Relaxed surfaces of Ti3Se2As4S4 (P-3m1)

Miller indices refer to the conventional cell with roughly a = 3.5 Å, c = 27.6 Å. A slab's termination, or an adsorbate's site, needn't be the most stable one. Unless it was free, the lattice is the bulk crystal's, which may come from another functional.

A (0001) slab (4 As, 4 S, 2 Se and 3 Ti atoms), relaxed in RPBE:
13
Lattice="3.5123 0 0 -1.7562 3.0418 0 0 0 38.7357" pbc="T T F"
S 1.756 1.014 3.066
Ti 0 0 4.459
S 0 2.028 5.86
As 1.756 1.014 10.96
As 0 2.028 12.396
Se 1.756 1.014 17.788
Ti 0 0 19.368
Se 0 2.028 20.947
As 1.756 1.014 26.339
As 0 2.028 27.775
S 1.756 1.014 32.876
Ti 0 0 34.277
S 0 2.028 35.67

A (0001) slab with H added as an adsorbate (12 As, 1 H, 12 S, 6 Se and 9 Ti atoms), relaxed in RPBE with the first 30 atoms held:
40
Lattice="0 6.0836 0 -5.2685 3.0418 0 0 0 38.7357" pbc="T T F"
S -1.756 1.014 10.642
S -3.512 4.056 10.642
S 0 4.056 10.642
Ti 0 0 12.035
Ti -1.756 3.042 12.035
Ti -3.512 6.084 12.035
S -3.512 2.028 13.436
S 0 2.028 13.436
S -1.756 5.07 13.436
As -1.756 1.014 18.537
As -3.512 4.056 18.537
As 0 4.056 18.537
As -3.512 2.028 19.973
As 0 2.028 19.973
As -1.756 5.07 19.973
Se -1.756 1.014 25.365
Se -3.512 4.056 25.365
Se 0 4.056 25.365
Ti 0 0 26.944
Ti -1.756 3.042 26.944
Ti -3.512 6.084 26.944
Se -3.512 2.028 28.524
Se 0 2.028 28.524
Se -1.756 5.07 28.524
As -1.756 1.014 33.916
As -3.512 4.056 33.916
As 0 4.056 33.916
As -3.512 2.028 35.352
As 0 2.028 35.352
As -1.756 5.07 35.352
S -1.814 1.047 3.384
S -3.512 3.989 3.384
S -5.211 7.131 3.384
Ti -0.16 0.093 4.75
Ti -1.596 3.134 4.75
Ti -3.512 5.898 4.75
S -3.512 2.028 6.105
S 0 2.028 6.208
S -1.756 5.07 6.208
H -3.512 2.028 7.462

A (0001) slab with O added as an adsorbate (12 As, 1 O, 12 S, 6 Se and 9 Ti atoms), relaxed in RPBE with the first 30 atoms held:
40
Lattice="0 6.0836 0 -5.2685 3.0418 0 0 0 38.7357" pbc="T T F"
S -1.756 1.014 10.717
S -3.512 4.056 10.717
S 0 4.056 10.717
Ti 0 0 12.111
Ti -1.756 3.042 12.111
Ti -3.512 6.084 12.111
S -3.512 2.028 13.511
S 0 2.028 13.511
S -1.756 5.07 13.511
As -1.756 1.014 18.612
As -3.512 4.056 18.612
As 0 4.056 18.612
As -3.512 2.028 20.048
As 0 2.028 20.048
As -1.756 5.07 20.048
Se -1.756 1.014 25.44
Se -3.512 4.056 25.44
Se 0 4.056 25.44
Ti 0 0 27.02
Ti -1.756 3.042 27.02
Ti -3.512 6.084 27.02
Se -3.512 2.028 28.599
Se 0 2.028 28.599
Se -1.756 5.07 28.599
As -1.756 1.014 33.991
As -3.512 4.056 33.991
As 0 4.056 33.991
As -3.512 2.028 35.427
As 0 2.028 35.427
As -1.756 5.07 35.427
S -2.042 1.381 3.308
S -0.471 4.516 3.669
S -3.849 4.4 4.164
Ti -2.053 3.182 5.036
Ti -4.023 6.769 5.011
Ti -0.869 6.542 5.199
O -2.587 1.565 5.922
S -0.102 2.388 6.401
S -1.732 4.997 6.886
S -4.945 8.261 6.934

A (0001) slab with O added as an adsorbate (12 As, 1 O, 12 S, 6 Se and 9 Ti atoms), relaxed in RPBE with the first 30 atoms held:
40
Lattice="0 6.0836 0 -5.2685 3.0418 0 0 0 38.7357" pbc="T T F"
S -1.756 1.014 10.429
S -3.512 4.056 10.429
S 0 4.056 10.429
Ti 0 0 11.823
Ti -1.756 3.042 11.823
Ti -3.512 6.084 11.823
S -3.512 2.028 13.223
S 0 2.028 13.223
S -1.756 5.07 13.223
As -1.756 1.014 18.324
As -3.512 4.056 18.324
As 0 4.056 18.324
As -3.512 2.028 19.76
As 0 2.028 19.76
As -1.756 5.07 19.76
Se -1.756 1.014 25.152
Se -3.512 4.056 25.152
Se 0 4.056 25.152
Ti 0 0 26.732
Ti -1.756 3.042 26.732
Ti -3.512 6.084 26.732
Se -3.512 2.028 28.311
Se 0 2.028 28.311
Se -1.756 5.07 28.311
As -1.756 1.014 33.703
As -3.512 4.056 33.703
As 0 4.056 33.703
As -3.512 2.028 35.139
As 0 2.028 35.139
As -1.756 5.07 35.139
S -3.218 4.375 3.596
S -1.384 1.226 3.702
S -5.028 7.538 3.702
Ti -1.481 3.261 4.899
Ti -3.314 6.436 4.899
Ti -4.796 3.464 5.302
S -3.056 2.233 6.437
S -4.992 5.586 6.437
O -0.642 5.862 6.6
S -2.051 5.049 6.693

A (0001) slab with O added as an adsorbate (12 As, 1 O, 12 S, 6 Se and 9 Ti atoms), relaxed in RPBE with the first 30 atoms held:
40
Lattice="0 6.0836 0 -5.2685 3.0418 0 0 0 38.7357" pbc="T T F"
S -1.756 1.014 10.589
S -3.512 4.056 10.589
S 0 4.056 10.589
Ti 0 0 11.982
Ti -1.756 3.042 11.982
Ti -3.512 6.084 11.982
S -3.512 2.028 13.383
S 0 2.028 13.383
S -1.756 5.07 13.383
As -1.756 1.014 18.483
As -3.512 4.056 18.483
As 0 4.056 18.483
As -3.512 2.028 19.92
As 0 2.028 19.92
As -1.756 5.07 19.92
Se -1.756 1.014 25.311
Se -3.512 4.056 25.311
Se 0 4.056 25.311
Ti 0 0 26.891
Ti -1.756 3.042 26.891
Ti -3.512 6.084 26.891
Se -3.512 2.028 28.471
Se 0 2.028 28.471
Se -1.756 5.07 28.471
As -1.756 1.014 33.863
As -3.512 4.056 33.863
As 0 4.056 33.863
As -3.512 2.028 35.299
As 0 2.028 35.299
As -1.756 5.07 35.299
S -3.37 4.035 3.437
S -1.667 6.985 3.437
S -5.23 7.075 3.437
Ti -1.666 2.901 4.795
Ti -5.102 3.034 4.795
Ti -3.499 6.076 4.798
S -3.423 1.977 6.229
S -5.18 5.017 6.229
S -1.666 5.017 6.25
O -1.669 5.019 7.765

A (0001) slab (12 As, 12 S, 6 Se and 9 Ti atoms), relaxed in RPBE with the first 30 atoms held:
39
Lattice="0 6.0836 0 -5.2685 3.0418 0 0 0 38.7357" pbc="T T F"
S -1.756 1.014 10.297
S -3.512 4.056 10.297
S 0 4.056 10.297
Ti 0 0 11.69
Ti -1.756 3.042 11.69
Ti -3.512 6.084 11.69
S -3.512 2.028 13.091
S 0 2.028 13.091
S -1.756 5.07 13.091
As -1.756 1.014 18.192
As -3.512 4.056 18.192
As 0 4.056 18.192
As -3.512 2.028 19.628
As 0 2.028 19.628
As -1.756 5.07 19.628
Se -1.756 1.014 25.02
Se -3.512 4.056 25.02
Se 0 4.056 25.02
Ti 0 0 26.599
Ti -1.756 3.042 26.599
Ti -3.512 6.084 26.599
Se -3.512 2.028 28.179
Se 0 2.028 28.179
Se -1.756 5.07 28.179
As -1.756 1.014 33.571
As -3.512 4.056 33.571
As 0 4.056 33.571
As -3.512 2.028 35.007
As 0 2.028 35.007
As -1.756 5.07 35.007
S -1.679 0.969 3.729
S -3.435 4.011 3.729
S -5.189 7.052 3.729
Ti -5.189 2.996 5.132
Ti -1.677 2.996 5.132
Ti -3.434 6.038 5.131
S -5.19 5.025 6.522
S -1.679 5.025 6.522
S -3.434 8.065 6.522
